Relaxed surfaces of Ti4CO5 (C2/m)

Miller indices refer to the conventional cell with roughly a = 12.7 Å, b = 3.0 Å, c = 6.0 Å, beta = 104.5°. A slab's termination, or an adsorbate's site, needn't be the most stable one. Unless it was free, the lattice is the bulk crystal's, which may come from another functional.

A (100) slab (2 C, 10 O and 8 Ti atoms), relaxed in r2SCAN:
20
Lattice="2.9856 0 0 0 5.9479 0 0 0 24.9597" pbc="T T F"
O 1.493 3.924 7.425
O 1.493 1.374 7.477
Ti 0 2.653 7.5
Ti 1.493 4.245 9.388
O 0 5.669 9.449
Ti 1.493 1.134 9.459
C 0 2.698 9.462
O 1.493 3.995 11.433
O 1.493 1.355 11.469
Ti 0 2.82 11.518
Ti 1.493 0.827 13.441
O 0 2.292 13.491
O 0 5.6 13.526
C 1.493 0.949 15.498
Ti 0 2.513 15.501
O 1.493 3.926 15.51
Ti 0 5.35 15.572
Ti 1.493 0.994 17.459
O 0 2.273 17.482
O 0 5.671 17.535

A (100) slab with H added as an adsorbate (6 C, 1 H, 30 O and 24 Ti atoms), relaxed in r2SCAN with the first 30 atoms held:
61
Lattice="2.9856 5.9479 0 -5.9711 5.9479 0 0 0 24.9597" pbc="T T F"
O -1.493 3.924 6.175
O 1.493 3.924 6.175
O -4.478 7.322 6.227
O -1.493 7.322 6.227
O 1.493 7.322 6.227
O -1.493 9.872 6.175
Ti 0 2.653 6.25
Ti -2.986 8.601 6.25
Ti 0 8.601 6.25
Ti -1.493 4.245 8.138
Ti 1.493 4.245 8.138
Ti -1.493 10.193 8.138
C 0 2.698 8.212
O -2.986 5.669 8.199
O 0 5.669 8.199
Ti -4.478 7.082 8.209
Ti -1.493 7.082 8.209
Ti 1.493 7.082 8.209
C -2.986 8.646 8.212
C 0 8.646 8.212
O -2.986 11.617 8.199
O -1.493 3.995 10.183
O 1.493 3.995 10.183
O -4.478 7.303 10.219
O -1.493 7.303 10.219
O 1.493 7.303 10.219
O -1.493 9.943 10.183
Ti 0 2.82 10.268
Ti -2.986 8.768 10.268
Ti 0 8.768 10.268
Ti 1.491 6.73 12.145
O -0.014 2.289 12.249
Ti -4.469 6.799 12.224
Ti -1.504 6.795 12.22
O -2.984 8.287 12.213
O -2.98 5.594 12.284
O 0.018 5.59 12.264
O 0.011 8.238 12.253
O -3.01 11.533 12.256
Ti 0.042 2.501 14.247
C 1.493 6.886 14.247
Ti -3.01 8.388 14.205
Ti -0.002 8.471 14.246
O -1.492 3.92 14.277
O 1.494 3.914 14.277
Ti -2.99 5.393 14.311
Ti -0.071 5.357 14.303
C -4.479 6.894 14.261
C -1.492 6.908 14.264
O -1.491 9.862 14.287
Ti -2.922 11.315 14.286
Ti -4.539 6.865 16.235
Ti -1.434 6.882 16.234
Ti 1.493 6.94 16.204
O -0.007 2.243 16.269
O 0.026 5.655 16.313
O 0.011 8.21 16.253
O -3.015 11.561 16.329
O -2.978 5.735 16.372
O -2.992 8.356 16.397
H -3.01 9.255 16.756

A (100) slab with H added as an adsorbate (6 C, 1 H, 30 O and 24 Ti atoms), relaxed in r2SCAN with the first 30 atoms held:
61
Lattice="2.9856 5.9479 0 -5.9711 5.9479 0 0 0 24.9597" pbc="T T F"
O -1.493 3.924 6.175
O 1.493 3.924 6.175
O -4.478 7.322 6.227
O -1.493 7.322 6.227
O 1.493 7.322 6.227
O -1.493 9.872 6.175
Ti 0 2.653 6.25
Ti -2.986 8.601 6.25
Ti 0 8.601 6.25
Ti -1.493 4.245 8.138
Ti 1.493 4.245 8.138
Ti -1.493 10.193 8.138
C 0 2.698 8.212
O -2.986 5.669 8.199
O 0 5.669 8.199
Ti -4.478 7.082 8.209
Ti -1.493 7.082 8.209
Ti 1.493 7.082 8.209
C -2.986 8.646 8.212
C 0 8.646 8.212
O -2.986 11.617 8.199
O -1.493 3.995 10.183
O 1.493 3.995 10.183
O -4.478 7.303 10.219
O -1.493 7.303 10.219
O 1.493 7.303 10.219
O -1.493 9.943 10.183
Ti 0 2.82 10.268
Ti -2.986 8.768 10.268
Ti 0 8.768 10.268
O -0.002 2.289 12.235
Ti 1.493 6.748 12.159
Ti -4.477 6.787 12.201
Ti -1.495 6.775 12.2
O -2.984 8.237 12.248
O 0.001 8.233 12.236
O -2.989 5.607 12.279
O 0.002 5.594 12.278
O -2.985 11.546 12.282
C 1.493 6.907 14.221
Ti -0.047 2.483 14.254
O -1.489 3.931 14.261
O 1.494 3.934 14.268
Ti -3.006 5.344 14.332
Ti 0.042 5.382 14.349
C -4.475 6.911 14.259
C -1.496 6.897 14.257
Ti 0.036 8.427 14.257
Ti -2.967 8.489 14.259
O -1.495 9.882 14.263
Ti -3.016 11.338 14.355
O -0.007 2.284 16.218
Ti -1.493 6.936 16.224
Ti -4.477 6.966 16.225
O -2.979 8.225 16.23
O 0 8.226 16.214
O -2.99 5.681 16.284
O 0.005 5.674 16.27
O -2.986 11.631 16.273
Ti 1.493 6.98 16.475
H 1.481 6.957 18.215
